Relaxed point defects in RbTaO3 (R3m)

Each is one defect in a periodic cell, named by the atoms that it adds and removes. Nearby atoms may have rearranged, and its site needn't be the most stable one. Unless it was free, the lattice is the bulk crystal's, which may come from another functional.

One O vacancy (O35Rb12Ta12, charge +2), loosely relaxed in r2SCAN:
59
Lattice="-5.7212 6.6062 -4.68 2.8606 8.2578 4.68 5.7212 6.6062 -4.68" pbc="T T T"
O 1.409 12.416 -7.06
Ta 2.84 8.261 -5.807
Ta -0.026 13.232 -5.77
O -4.223 9.046 -4.779
Rb 0.02 6.609 -4.68
O -1.413 9.062 -4.744
O 1.448 9.074 -4.72
O 4.29 9.115 -4.694
Rb -2.83 11.565 -4.705
O -0.002 11.586 -4.732
Rb 2.864 11.551 -4.676
O 1.416 14.035 -4.73
O 2.86 16.498 -4.73
Ta 5.947 9.779 -3.695
Ta 2.883 4.95 -3.475
Ta -0.006 9.902 -3.47
Ta 2.929 14.845 -3.543
Ta -2.926 5.01 -3.391
O -1.466 5.781 -2.373
O 1.426 5.752 -2.38
O 4.263 5.772 -2.402
Rb -2.835 8.259 -2.35
O 0.005 8.259 -2.377
Rb 2.873 8.268 -2.359
O 5.681 8.333 -2.419
O -1.416 10.714 -2.395
O 1.464 10.73 -2.394
Rb -0.023 13.206 -2.36
O 2.883 13.158 -2.4
Rb 5.725 13.19 -2.355
O 1.461 15.653 -2.405
O 4.287 15.671 -2.385
Rb 2.866 18.169 -2.355
Ta 0.041 6.602 -1.151
Ta 0.137 16.434 -1.241
Ta -2.856 11.579 -1.129
Ta 2.674 11.675 -1.021
O 1.413 7.417 -0.053
O 4.293 7.436 -0.054
O 2.869 9.942 -0.112
Rb 5.713 9.919 -0.062
O -1.47 12.375 -0.053
O 4.254 12.351 -0.108
O 7.151 12.365 -0.06
O 0.002 14.873 -0.063
O 5.721 14.873 -0.056
O -0.036 4.934 -0.011
O -1.417 7.415 -0.041
Rb -0.013 9.909 -0.002
O 1.369 12.42 0.002
Ta 2.852 8.275 1.22
O 1.357 4.113 2.256
O 2.854 6.614 2.277
O 1.451 9.09 2.292
O 4.294 9.077 2.275
O 5.73 11.549 2.271
O -0.022 11.587 2.301
Rb 2.858 11.56 2.305
Rb 2.851 8.234 4.652

One Ta vacancy (O36Rb12Ta11, charge -5), loosely relaxed in r2SCAN:
59
Lattice="-5.7212 6.6062 -4.68 2.8606 8.2578 4.68 5.7212 6.6062 -4.68" pbc="T T T"
Rb -0.011 13.224 -9.254
O 1.554 12.313 -7.226
Rb 0.011 10.037 -6.985
Ta -2.858 8.262 -5.829
Ta 2.86 8.25 -5.837
O 4.27 9.146 -4.764
Rb -2.725 11.64 -4.755
Rb 2.715 11.649 -4.77
Rb -0.005 16.369 -4.766
O -1.471 9.022 -4.688
O 1.454 9.026 -4.678
O 2.885 16.578 -4.692
O -0.006 11.339 -4.588
O 1.597 14.168 -4.589
Ta 2.855 4.934 -3.496
Ta -2.854 4.955 -3.508
Ta 0.003 9.912 -3.493
Ta 5.72 9.943 -3.52
Ta 2.833 14.869 -3.491
O 4.166 5.669 -2.518
O 5.723 8.439 -2.534
Rb 0.005 13.202 -2.535
O 1.411 5.744 -2.407
O -1.412 5.769 -2.426
O 0.002 8.174 -2.364
O 1.445 10.657 -2.354
O 4.277 10.788 -2.449
O 2.891 13.235 -2.358
Rb 5.717 13.235 -2.366
Rb -2.987 8.191 -2.31
Rb 2.995 8.173 -2.307
O -1.454 10.668 -2.339
O 1.461 15.745 -2.341
O 4.332 15.764 -2.344
Ta 0.001 6.637 -1.157
Ta 2.861 11.539 -1.175
Ta -2.859 11.558 -1.154
O 1.465 2.531 -0.088
O -0.007 5.008 -0.121
O 4.26 12.317 -0.107
O 7.131 12.325 -0.084
O -1.413 12.372 -0.122
O 1.46 12.37 -0.148
O 5.701 14.847 -0.071
O 0.015 14.852 -0.123
O -1.391 7.449 -0.031
O 1.391 7.435 -0.024
Rb 0.003 9.902 -0.006
O 2.833 9.94 -0.024
Rb 2.87 14.856 -0.026
O 4.122 7.532 0.107
Ta 2.89 8.247 1.202
O 1.45 4.188 2.245
O 5.696 11.502 2.251
O 0.024 11.556 2.262
Rb 2.85 11.561 2.304
O 2.829 6.624 2.356
O 1.385 9.114 2.359
O 4.258 9.104 2.358

One interstitial O atom (O37Rb12Ta12, charge -2), loosely relaxed in r2SCAN:
61
Lattice="-5.7212 6.6062 -4.68 2.8606 8.2578 4.68 5.7212 6.6062 -4.68" pbc="T T T"
O 1.441 12.366 -7.059
O 0.016 14.837 -7.046
Ta 2.816 8.201 -5.778
Ta 0.012 13.21 -5.823
O 1.446 9.032 -4.707
O -1.438 9.056 -4.709
O 4.273 9.052 -4.714
Rb 2.875 11.538 -4.711
O 0.03 11.566 -4.736
O -1.396 14.018 -4.701
O 1.422 14.014 -4.726
O 4.263 14.027 -4.687
O 2.863 16.496 -4.716
O 1.461 18.947 -4.722
Rb -2.709 11.516 -4.502
Ta 2.946 14.796 -3.57
Ta 5.776 9.927 -3.547
Ta -0.008 9.867 -3.42
Ta 2.608 5.068 -3.276
O 1.424 6.604 -2.955
O -1.361 5.729 -2.403
Rb -2.844 8.216 -2.359
O -4.279 10.692 -2.361
O 1.45 10.726 -2.375
O -2.857 13.197 -2.366
Rb 0.009 13.196 -2.351
O 2.86 13.184 -2.382
O 1.39 15.662 -2.397
O 4.269 15.68 -2.385
O 0.056 18.049 -2.404
O 4.178 5.773 -2.334
O -0.075 8.324 -2.319
Rb 3.002 8.4 -2.308
O -1.364 10.717 -2.345
O 4.313 10.755 -2.309
Rb 5.726 13.183 -2.349
Rb 2.839 18.166 -2.344
O 1.419 4.869 -1.706
Ta 0.247 6.431 -1.359
Ta 2.885 11.546 -1.155
Ta 0.036 16.524 -1.22
Ta -2.914 11.566 -1.073
Rb 2.718 14.861 -0.194
O 1.472 7.334 -0.108
O 1.414 12.353 -0.051
O 5.783 14.836 -0.142
O 1.419 2.467 -0.033
Rb 0.009 9.857 -0.004
O 2.857 9.896 -0.033
Rb 5.723 9.908 -0.011
O -1.433 12.365 -0.026
O 4.227 12.413 0.049
O -0.032 14.837 -0.032
Rb 8.557 14.838 0.017
O -0.097 4.934 0.093
Ta 2.855 8.215 1.204
Ta -0.003 13.189 1.171
O 1.421 8.993 2.249
O 4.253 9.032 2.305
Rb 2.703 11.353 2.292
O -0.029 11.567 2.278

One interstitial O atom (O37Rb12Ta12, charge -1, atomic moments summing to 0.9 μB), loosely relaxed in r2SCAN:
61
Lattice="-5.7212 6.6062 -4.68 2.8606 8.2578 4.68 5.7212 6.6062 -4.68" pbc="T T T"
Rb -0.004 13.197 -9.35
O 1.442 12.361 -7.06
O 0.014 14.846 -7.056
Ta 2.828 8.21 -5.781
Ta 0.018 13.206 -5.817
O 1.449 9.012 -4.698
O -1.439 9.055 -4.711
O 4.278 9.052 -4.71
Rb 2.864 11.528 -4.703
O 0.021 11.558 -4.731
O -1.401 14.005 -4.71
O 1.429 14.01 -4.728
O 2.858 16.5 -4.714
O 1.436 18.962 -4.7
Rb -2.741 11.521 -4.527
Ta 2.934 14.802 -3.553
Ta 5.767 9.915 -3.531
Ta 2.722 4.994 -3.364
Ta -0.021 9.882 -3.424
O 1.428 6.503 -2.894
O -1.381 5.741 -2.392
O 4.209 5.76 -2.36
Rb -2.857 8.224 -2.359
O -4.29 10.702 -2.354
O 1.441 10.724 -2.37
O 2.861 13.189 -2.393
Rb 5.718 13.181 -2.351
O 1.41 15.654 -2.399
O 4.274 15.666 -2.389
O 0.068 18.064 -2.417
O -0.072 8.317 -2.325
Rb 2.984 8.378 -2.303
O -1.386 10.717 -2.346
O 4.305 10.744 -2.323
Rb 0.004 13.19 -2.349
Rb 2.856 18.153 -2.332
O 1.427 4.985 -1.8
Ta 0.12 6.492 -1.25
Ta 2.88 11.537 -1.159
Ta 0.041 16.51 -1.208
Ta -2.917 11.566 -1.078
Rb 2.732 14.849 -0.171
O 1.449 7.352 -0.093
O 5.788 14.83 -0.124
O 1.425 2.483 -0.042
O -1.425 7.407 -0.037
Rb 0.003 9.875 0.001
O 2.857 9.895 -0.034
Rb 5.716 9.891 -0.014
O -1.443 12.367 -0.022
O 1.418 12.358 -0.045
O 4.246 12.401 0.024
O -0.026 14.85 -0.04
O -0.091 4.947 0.074
Ta 2.858 8.224 1.211
Ta -0.005 13.184 1.174
O 2.856 6.591 2.321
O 1.431 9.003 2.258
O 4.265 9.037 2.304
Rb 2.73 11.384 2.298
O -0.021 11.56 2.287

One interstitial Rb atom (O36Rb13Ta12, charge +1), loosely relaxed in r2SCAN:
61
Lattice="-5.7212 6.6062 -4.68 2.8606 8.2578 4.68 5.7212 6.6062 -4.68" pbc="T T T"
O 1.423 12.396 -7.102
Rb -0.04 9.921 -7.025
Ta 0.05 13.287 -5.892
O -4.348 8.876 -4.769
O 1.434 14.042 -4.778
O 1.419 9.004 -4.711
O 4.227 9.033 -4.744
O -1.502 9.137 -4.738
O 0.187 11.519 -4.743
Rb 2.811 11.561 -4.72
O 2.814 16.515 -4.714
Rb -2.07 11.954 -4.037
Ta -2.891 4.995 -3.526
Ta 0.09 9.895 -3.515
Ta 5.611 9.951 -3.471
Ta 2.825 14.86 -3.451
O 1.37 5.841 -2.746
O 0.016 17.992 -2.533
O 4.208 5.718 -2.366
O -1.479 5.774 -2.407
O -0.024 8.221 -2.411
O 5.703 8.227 -2.411
Rb -2.896 8.299 -2.42
O 1.45 10.675 -2.401
O 4.262 10.653 -2.357
O 2.854 13.186 -2.433
Rb 5.718 13.207 -2.417
O 1.429 15.624 -2.401
O 4.25 15.673 -2.411
Rb 2.845 8.197 -2.348
Rb 0.064 13.232 -2.316
O -1.306 10.618 -2.205
Ta -0.146 6.733 -1.184
Ta -0.014 16.521 -1.185
Ta 5.721 16.55 -1.203
Ta -2.855 11.512 -1.067
Ta 2.841 11.553 -1.139
Rb 1.852 4.543 -0.845
O 5.765 14.821 -0.16
O 1.386 7.291 -0.107
O -1.465 7.482 -0.101
O 4.379 7.551 -0.08
O 2.814 9.901 -0.065
Rb 5.72 9.906 -0.059
O 4.281 12.339 -0.138
O 7.155 12.348 -0.091
O 1.421 12.358 -0.069
O 0.007 14.806 -0.076
Rb 2.807 14.871 -0.083
O -0.327 4.934 0.02
Rb 0.003 9.897 0.005
O -1.462 12.365 -0.025
Rb 8.562 14.856 -0.013
Ta 5.716 13.292 1.041
Ta 2.863 8.307 1.224
O 1.428 4.13 2.17
O 1.405 9.107 2.247
Rb 2.717 11.512 2.192
O 4.255 9.068 2.254
O -0.047 11.557 2.29
O 2.819 6.746 2.421

One interstitial Rb atom (O36Rb13Ta12, charge +2, atomic moments summing to 0.9 μB), loosely relaxed in r2SCAN:
61
Lattice="-5.7212 6.6062 -4.68 2.8606 8.2578 4.68 5.7212 6.6062 -4.68" pbc="T T T"
O 1.428 12.4 -7.101
Rb -0.048 9.92 -7.018
Ta 2.851 8.3 -5.869
Ta 0.064 13.258 -5.836
O -1.527 9.121 -4.751
O 4.24 9.051 -4.752
O 1.442 14.048 -4.77
O -4.35 8.788 -4.718
O 1.417 9.031 -4.722
O 0.156 11.553 -4.745
Rb 2.839 11.565 -4.708
O -1.329 14.144 -4.749
O 2.817 16.529 -4.721
Rb -2.185 11.928 -4.115
Ta -2.885 4.957 -3.471
Ta 0.086 9.91 -3.494
Ta 5.634 9.87 -3.414
Ta 2.844 14.861 -3.448
O 1.379 5.88 -2.707
O 0.043 18.059 -2.576
O 4.198 5.738 -2.374
O -1.478 5.772 -2.419
O -0.026 8.248 -2.42
O 5.694 8.241 -2.395
Rb -2.88 8.292 -2.383
O 1.442 10.69 -2.415
O 4.277 10.673 -2.379
O 2.852 13.207 -2.437
Rb 5.729 13.199 -2.419
O 1.414 15.645 -2.402
O 4.255 15.687 -2.412
Rb 2.849 8.228 -2.343
Rb 0.043 13.206 -2.33
O -1.319 10.65 -2.246
Ta -0.104 6.75 -1.192
Ta -2.841 11.522 -1.066
Ta 2.847 11.564 -1.13
Ta 0 16.393 -1.092
Rb 1.764 4.369 -0.908
O 5.757 14.856 -0.167
O 1.408 7.304 -0.118
O -1.447 7.488 -0.096
O 2.828 9.912 -0.083
O 1.416 12.361 -0.077
O 4.271 12.364 -0.129
O 7.145 12.353 -0.097
O 0.021 14.783 -0.081
Rb 2.824 14.877 -0.083
O -0.276 4.99 -0.008
Rb 0.005 9.905 -0.008
Rb 5.717 9.916 -0.039
O -1.468 12.364 -0.028
Rb 8.546 14.825 -0.003
Ta 5.729 13.349 1.024
Ta 2.869 8.309 1.237
Rb 2.664 11.476 2.15
O 1.423 4.11 2.163
O 1.404 9.103 2.244
O 4.268 9.089 2.257
O -0.053 11.563 2.285
O 2.836 6.748 2.398

One interstitial Ta atom (O36Rb12Ta13, charge +5), loosely relaxed in r2SCAN:
61
Lattice="-5.7212 6.6062 -4.68 2.8606 8.2578 4.68 5.7212 6.6062 -4.68" pbc="T T T"
Rb 0.027 9.939 -7.04
O 1.452 12.424 -7.047
O 0.001 14.888 -6.981
O -2.862 9.909 -6.918
Ta 0.064 13.302 -5.847
O -2.865 6.631 -4.688
O -1.413 9.083 -4.702
O 1.464 9.061 -4.719
O 4.271 9.101 -4.658
O 0.023 11.552 -4.715
Rb 2.884 11.613 -4.685
O -1.421 14.011 -4.662
O 1.454 14.022 -4.663
O 2.881 16.498 -4.695
Rb -0.013 16.244 -4.556
O 1.392 18.675 -4.498
Ta 0.009 9.891 -3.725
Ta 5.695 9.925 -3.672
Ta -2.886 5.117 -3.535
Ta 2.803 14.944 -3.508
Ta 2.875 5.004 -3.138
Rb 5.713 13.692 -2.991
Rb -0.024 3.33 -2.358
O -2.849 3.352 -2.374
O -1.424 5.81 -2.414
O 1.423 5.832 -2.352
O 0.013 8.279 -2.424
Rb 2.89 8.321 -2.395
Rb -2.902 8.361 -2.376
O 1.456 10.748 -2.38
O -1.427 10.757 -2.367
Rb -0.004 13.225 -2.378
O 4.305 15.773 -2.375
O 4.307 5.836 -2.305
O 2.959 13.244 -2.322
O 1.433 15.696 -2.334
O 4.477 10.989 -2.169
O 6.976 10.982 -2.154
Ta 5.729 16.683 -1.383
Ta -0.096 6.75 -1.317
Ta -2.643 11.562 -1.211
Ta 2.648 11.562 -1.215
Ta -0.049 16.499 -1.195
Ta 5.732 12.164 -1.067
O 5.734 14.092 -0.294
O -1.476 7.496 -0.189
O 1.504 7.502 -0.15
Rb 0.004 9.955 -0.088
Rb 2.939 14.844 -0.055
O 1.416 2.502 0.036
O -0.01 4.939 -0.007
O 2.855 9.891 -0.035
O -1.427 12.425 -0.007
O 1.429 12.418 -0.032
Rb 8.498 14.866 -0.024
Rb 2.831 4.988 0.091
O 4.339 12.073 0.166
Ta 2.874 8.279 1.068
O 1.425 9.166 2.315
O 2.77 6.618 2.393
O 4.293 9.104 2.365

O in place of one Rb atom (O37Rb11Ta12, charge +1), loosely relaxed in r2SCAN:
60
Lattice="-5.7212 6.6062 -4.68 2.8606 8.2578 4.68 5.7212 6.6062 -4.68" pbc="T T T"
O -1.409 12.371 -7.055
O 1.465 12.368 -7.066
O 0.028 14.849 -7.059
Ta 0.067 13.119 -5.998
Ta -2.913 8.248 -5.809
Ta 2.678 8.389 -5.829
O -1.363 14.011 -4.753
O -1.465 9.067 -4.714
O 1.403 9.104 -4.675
O 4.261 9.205 -4.662
Rb -2.854 11.538 -4.696
O 0.014 11.568 -4.744
Rb 2.877 11.595 -4.677
O 1.469 14.037 -4.719
Rb 0.035 16.524 -4.709
O 2.878 16.522 -4.691
Ta 2.785 14.9 -3.556
Ta 2.854 4.928 -3.481
Ta 5.766 9.875 -3.465
Ta -0.062 9.943 -3.439
O -1.44 5.772 -2.383
O 1.462 5.772 -2.386
O -0.002 8.274 -2.377
Rb 2.875 8.252 -2.383
O -1.419 10.748 -2.363
O 1.422 10.731 -2.364
O 4.305 10.713 -2.357
O -2.832 13.208 -2.391
Rb 0.036 13.201 -2.368
Rb 5.729 13.219 -2.351
O -1.406 15.658 -2.4
O 1.457 15.662 -2.375
Rb 2.822 18.159 -2.366
Rb -2.847 8.276 -2.345
O 2.883 13.196 -2.347
O 4.324 15.71 -2.33
O 5.708 18.157 -2.343
Ta 2.884 11.587 -1.196
Ta -0.006 6.614 -1.114
Ta -2.862 11.689 -1.124
O 7.32 15.546 -1.086
O 1.429 2.457 -0.039
O 0.029 4.977 -0.043
O -1.388 7.432 -0.024
O 1.461 7.432 -0.025
Rb 0.012 9.909 -0.009
O 2.874 9.869 -0.005
O -1.421 12.384 -0.021
O 1.441 12.365 -0.019
O 4.293 12.354 -0.027
O 7.163 12.396 -0.03
O 0.006 14.844 -0.036
O 5.616 14.822 0.012
Rb 2.841 14.863 -0.009
Ta 3.081 8.17 1.027
Ta 0.04 13.255 1.113
O 1.479 9.05 2.248
O 1.427 4.13 2.309
Rb 2.859 11.549 2.333
O 5.716 11.546 2.307

O in place of one Rb atom (O37Rb11Ta12, charge -1), loosely relaxed in r2SCAN:
60
Lattice="-5.7212 6.6062 -4.68 2.8606 8.2578 4.68 5.7212 6.6062 -4.68" pbc="T T T"
O 1.438 12.362 -7.053
O 0.009 14.86 -7.037
Ta 0.092 13.165 -5.924
Ta -2.895 8.312 -5.843
Ta 2.846 8.315 -5.829
Rb -0.016 6.61 -4.679
O -1.465 9.049 -4.729
O 1.445 9.077 -4.682
Rb -2.855 11.529 -4.69
O 0.002 11.561 -4.741
Rb 2.863 11.595 -4.684
O 1.418 14.024 -4.739
Rb 0.04 16.516 -4.687
O 2.875 16.534 -4.712
O 4.189 9.261 -4.492
Ta 2.893 5.05 -3.516
Ta 5.692 9.847 -3.505
Ta 0.011 9.921 -3.456
Ta 2.869 14.861 -3.455
O -1.459 5.765 -2.38
O 1.436 5.754 -2.352
O 4.283 5.773 -2.365
Rb -2.85 8.268 -2.353
O -0.005 8.262 -2.385
O -1.4 10.728 -2.385
O 1.424 10.729 -2.381
O -2.816 13.196 -2.393
Rb 0.036 13.191 -2.353
O 2.865 13.228 -2.382
O -1.403 15.657 -2.436
O 1.444 15.662 -2.38
O -0.011 18.13 -2.352
Rb 2.859 18.163 -2.35
Rb 2.856 8.249 -2.336
O -4.267 10.752 -2.343
O 4.324 10.774 -2.297
Rb 5.733 13.189 -2.338
O 4.273 15.683 -2.348
Ta 0.012 6.589 -1.124
Ta 2.929 11.521 -1.125
Ta -2.894 11.581 -1.12
O 1.438 7.404 -0.064
O 4.299 7.407 -0.057
O 2.882 9.909 -0.052
O 1.411 2.458 -0.031
O 0.007 4.966 -0.028
O -1.411 7.436 -0.028
Rb -0.004 9.915 -0.039
O -1.418 12.367 -0.013
O 1.425 12.379 -0.023
O 4.272 12.38 -0.014
O 7.161 12.387 -0.02
O -0.011 14.839 -0.035
O 5.615 14.829 0.021
Ta 3.026 8.142 1.141
Ta 0.013 13.264 1.084
O 1.315 8.923 2.05
Rb 2.862 11.567 2.32
O 0.033 11.501 2.351
O 1.848 9.276 3.362

O in place of one Rb atom (O37Rb11Ta12, charge -3), loosely relaxed in r2SCAN:
60
Lattice="-5.7212 6.6062 -4.68 2.8606 8.2578 4.68 5.7212 6.6062 -4.68" pbc="T T T"
O 1.407 12.426 -7.086
Ta 0.022 13.209 -5.967
Ta -2.915 8.229 -5.81
Rb 2.818 11.479 -4.755
O 1.326 14.005 -4.807
O 2.786 16.549 -4.752
O -1.529 9.112 -4.73
O -0.082 11.616 -4.738
O 1.247 9.191 -4.556
O 4.333 9.218 -4.648
Ta 2.86 4.874 -3.451
Ta -2.876 4.977 -3.513
Ta -0.019 9.951 -3.53
Ta 5.772 9.98 -3.465
Ta 2.826 14.911 -3.532
O 4.147 15.581 -2.514
O 4.219 5.745 -2.368
O 1.391 5.766 -2.383
O -1.441 5.855 -2.435
Rb -2.895 8.306 -2.376
Rb 2.789 8.299 -2.411
O 5.675 8.321 -2.374
O 4.274 10.775 -2.383
Rb -0.034 13.236 -2.393
O 2.786 13.181 -2.435
Rb 5.646 13.25 -2.401
O 1.353 15.7 -2.411
O -0.081 8.298 -2.33
O -1.547 10.807 -2.323
O 1.35 10.781 -2.329
Rb 2.968 18.098 -2.313
Ta -0.043 6.652 -1.196
Ta 2.819 11.613 -1.199
Ta -2.839 11.669 -1.138
Ta 7.071 15.742 -0.672
O 1.402 2.547 -0.054
O -1.498 7.394 -0.093
O 1.398 7.44 -0.092
O 4.261 7.441 -0.122
O 2.834 9.916 -0.092
O -1.459 12.431 -0.066
O 1.433 12.455 -0.089
O 0.009 14.93 -0.104
Rb 2.928 14.957 -0.084
O -0.029 4.995 -0.041
Rb 2.835 4.969 -0.026
Rb 5.704 9.926 -0.048
O 4.238 12.379 -0.047
O 7.085 12.365 -0.032
O 5.642 14.751 0.031
Rb -0.046 9.938 0.055
Ta 2.957 8.231 1.065
O 1.482 9.049 2.131
O 2.817 6.624 2.229
O 4.264 9.108 2.21
O 0.02 11.735 2.167
O 1.389 4.192 2.303
O 5.678 11.548 2.289
Rb 2.802 11.611 2.278
O 2.766 8.324 4.592

O in place of one Ta atom (O37Rb12Ta11, charge -1), loosely relaxed in r2SCAN:
60
Lattice="-5.7212 6.6062 -4.68 2.8606 8.2578 4.68 5.7212 6.6062 -4.68" pbc="T T T"
Rb -0.008 13.219 -9.225
O 1.583 12.279 -7.178
Rb -0.006 10.047 -7.036
Ta -2.871 8.289 -5.871
Ta 2.798 8.351 -5.79
O -0.209 13.115 -5.256
O 4.263 9.118 -4.766
Rb 2.776 11.649 -4.755
O -0.116 11.874 -4.761
O -1.251 13.822 -4.767
Rb 0.018 16.416 -4.752
O -1.419 9.14 -4.735
O 1.397 9.149 -4.73
O 2.911 16.571 -4.715
O 1.615 14.124 -4.573
Ta 2.834 4.98 -3.517
Ta 5.715 9.892 -3.475
Ta 2.874 14.926 -3.479
Ta -0.056 9.783 -3.379
O 4.126 5.656 -2.473
O 5.712 8.406 -2.483
O 1.382 10.719 -2.471
O 4.273 10.755 -2.456
O -1.382 5.79 -2.399
O 1.389 5.773 -2.413
O 0 8.253 -2.379
O -1.426 10.71 -2.412
Rb 5.711 13.225 -2.36
O -1.424 15.642 -2.408
Rb -2.998 8.181 -2.311
Rb 2.966 8.192 -2.334
Rb 0.043 13.238 -2.349
O 2.91 13.22 -2.347
O 1.492 15.748 -2.348
O 4.332 15.735 -2.345
Ta -2.889 11.588 -1.161
Ta 2.89 11.584 -1.208
Ta -0.024 6.534 -1.146
O 1.459 2.489 -0.104
Rb 2.837 4.948 -0.054
O -0.004 4.998 -0.094
O 2.896 9.807 -0.058
O 1.49 12.301 -0.115
O 4.265 12.288 -0.103
O -1.406 12.381 -0.113
O 7.149 12.361 -0.103
O 0.055 14.879 -0.095
O 5.677 14.888 -0.072
O 1.485 7.417 -0.041
O -1.357 7.464 -0.038
Rb 0.008 9.918 -0.011
Rb 2.855 14.849 -0.036
Ta -0.011 13.224 1.142
Ta 2.734 8.327 1.276
O 5.685 11.504 2.243
O 1.452 4.17 2.265
O 2.888 6.619 2.272
O 1.441 9.076 2.336
O 0.039 11.522 2.274
Rb 2.855 11.558 2.291

O in place of one Ta atom (O37Rb12Ta11, charge -3, atomic moments summing to 1.8 μB), loosely relaxed in r2SCAN:
60
Lattice="-5.7212 6.6062 -4.68 2.8606 8.2578 4.68 5.7212 6.6062 -4.68" pbc="T T T"
Rb -0.008 13.223 -9.255
O 1.574 12.298 -7.218
Rb 0.012 9.994 -7.061
Ta -2.876 8.28 -5.858
Ta 2.874 8.269 -5.852
O 0.018 12.676 -5.445
Rb 2.809 11.632 -4.755
Rb -0.002 16.381 -4.753
O -1.419 9.132 -4.717
O 1.402 9.137 -4.71
O 4.269 9.144 -4.745
O -0.011 11.616 -4.735
O 2.908 16.58 -4.726
O 1.604 14.156 -4.569
Ta 5.724 9.894 -3.489
Ta 2.852 14.888 -3.493
Ta -0.006 9.757 -3.414
O 4.15 5.654 -2.508
O 5.725 8.406 -2.491
O -1.389 5.793 -2.419
O 1.393 5.77 -2.402
O 0.003 8.24 -2.378
O -1.408 10.723 -2.431
O 1.397 10.718 -2.448
O 4.278 10.774 -2.438
Rb 0.007 13.249 -2.438
O 2.905 13.241 -2.361
Rb 5.715 13.242 -2.358
Rb -2.99 8.188 -2.307
Rb 3 8.173 -2.301
O 1.469 15.764 -2.343
O 4.331 15.775 -2.338
Ta -2.878 11.586 -1.169
Ta 2.875 11.557 -1.19
Ta -0.005 6.564 -1.122
O 1.47 2.534 -0.071
O -0.005 5.004 -0.091
Rb 2.903 5.021 -0.061
O 2.813 9.933 -0.051
O 4.254 12.319 -0.102
O 7.13 12.337 -0.085
O -1.404 12.384 -0.126
O 1.465 12.371 -0.148
O 0.048 14.897 -0.102
O 5.674 14.886 -0.052
O 1.385 7.443 -0.036
O -1.381 7.457 -0.047
Rb 0.002 9.917 -0.003
Rb 2.867 14.856 -0.047
O 4.123 7.518 0.135
Ta 2.868 8.266 1.188
Ta 0.019 13.213 1.15
Ta 5.7 13.207 1.168
O 1.456 4.18 2.256
O 5.682 11.521 2.253
O 0.042 11.563 2.265
Rb 2.85 11.558 2.298
O 2.817 6.635 2.354
O 1.384 9.119 2.372
O 4.262 9.118 2.364

O in place of one Ta atom (O37Rb12Ta11, charge -5), loosely relaxed in r2SCAN:
60
Lattice="-5.7212 6.6062 -4.68 2.8606 8.2578 4.68 5.7212 6.6062 -4.68" pbc="T T T"
Rb -0.012 13.236 -9.282
O 1.587 12.379 -7.314
Rb 0.011 10.094 -6.991
Ta -2.857 8.261 -5.836
Ta 2.857 8.262 -5.829
O -0.002 12.401 -5.266
O 4.269 9.168 -4.76
Rb -2.704 11.669 -4.774
Rb 2.697 11.682 -4.787
Rb -0.005 16.406 -4.762
O -1.468 9.02 -4.675
O 1.448 9.023 -4.664
O 2.905 16.627 -4.676
O 1.631 14.286 -4.62
O -0.003 11.284 -4.517
Ta 5.728 9.934 -3.516
Ta 2.853 14.889 -3.471
Ta -0.003 9.809 -3.441
O 4.14 5.731 -2.611
Rb 0.007 13.224 -2.568
O 5.723 8.441 -2.523
O 4.276 10.799 -2.457
O -1.393 5.785 -2.425
O 1.4 5.758 -2.407
Rb 5.718 13.242 -2.369
O 2.885 13.255 -2.381
O 4.336 15.818 -2.354
Rb -2.984 8.197 -2.315
O 0.006 8.194 -2.345
Rb 2.993 8.179 -2.312
O 1.445 10.644 -2.347
O -1.458 10.657 -2.33
O 1.47 15.781 -2.338
Ta 2.853 11.527 -1.19
Ta -2.85 11.555 -1.157
Ta -0.003 6.609 -1.146
O 1.461 12.402 -0.179
O 0.038 14.865 -0.158
O 1.468 2.55 -0.084
O -0.002 5.015 -0.108
O 4.251 12.337 -0.128
O 7.127 12.337 -0.101
O -1.395 12.391 -0.142
O 5.678 14.865 -0.104
O 1.388 7.441 -0.022
O -1.381 7.458 -0.03
Rb 0.004 9.912 0.004
O 2.812 9.982 -0.015
Rb 2.87 14.852 -0.037
O 4.098 7.65 0.078
Ta 0.023 13.207 1.143
Ta 2.868 8.257 1.216
Ta 5.698 13.184 1.16
O 1.457 4.198 2.241
O 2.839 6.639 2.337
O 5.702 11.533 2.254
O 0.02 11.592 2.266
Rb 2.851 11.57 2.302
O 1.377 9.149 2.359
O 4.256 9.127 2.366

O in place of one Ta atom (O37Rb12Ta11, charge -2, atomic moments summing to 0.9 μB), loosely relaxed in r2SCAN:
60
Lattice="-5.7212 6.6062 -4.68 2.8606 8.2578 4.68 5.7212 6.6062 -4.68" pbc="T T T"
Rb -0.008 13.221 -9.238
O 1.576 12.286 -7.187
Rb -0.005 10.05 -7.03
Ta -2.865 8.286 -5.869
Ta 2.795 8.344 -5.797
O -0.305 13.015 -5.243
O 4.281 9.131 -4.769
Rb 2.747 11.67 -4.76
Rb 0.014 16.387 -4.755
O -1.429 9.13 -4.722
O 1.408 9.156 -4.728
O -0.165 11.757 -4.708
O -1.32 13.782 -4.713
O 2.92 16.591 -4.704
O 1.646 14.171 -4.554
Ta 2.827 4.975 -3.518
Ta 5.709 9.892 -3.492
Ta 2.868 14.924 -3.486
Ta -0.061 9.821 -3.395
O 4.138 5.654 -2.518
O 5.711 8.41 -2.491
O 1.389 10.716 -2.453
O 4.273 10.761 -2.463
O -1.381 5.803 -2.408
O 1.391 5.777 -2.422
O 0.005 8.274 -2.393
O -1.434 10.702 -2.391
Rb 0.049 13.239 -2.363
Rb 5.716 13.233 -2.364
O -1.417 15.643 -2.405
Rb -3.004 8.182 -2.304
Rb 2.974 8.183 -2.333
O 2.922 13.222 -2.34
O 1.501 15.764 -2.329
O 4.386 15.768 -2.341
Ta -2.892 11.587 -1.156
Ta 2.891 11.58 -1.211
Ta -0.029 6.559 -1.146
O 1.458 2.489 -0.104
Rb 2.822 4.942 -0.065
O -0.006 5.012 -0.103
O 2.904 9.811 -0.062
O 1.496 12.307 -0.117
O 4.269 12.282 -0.109
O -1.401 12.388 -0.115
O 7.139 12.353 -0.106
O 0.057 14.878 -0.096
O 5.683 14.892 -0.075
O 1.487 7.422 -0.046
O -1.334 7.474 -0.04
Rb 0.018 9.923 -0.007
Rb 2.862 14.861 -0.038
Ta -0.009 13.23 1.145
Ta 2.759 8.308 1.26
O 5.683 11.502 2.244
O 1.452 4.17 2.261
O 2.878 6.617 2.288
O 1.469 9.075 2.326
O 0.058 11.542 2.274
Rb 2.857 11.56 2.289
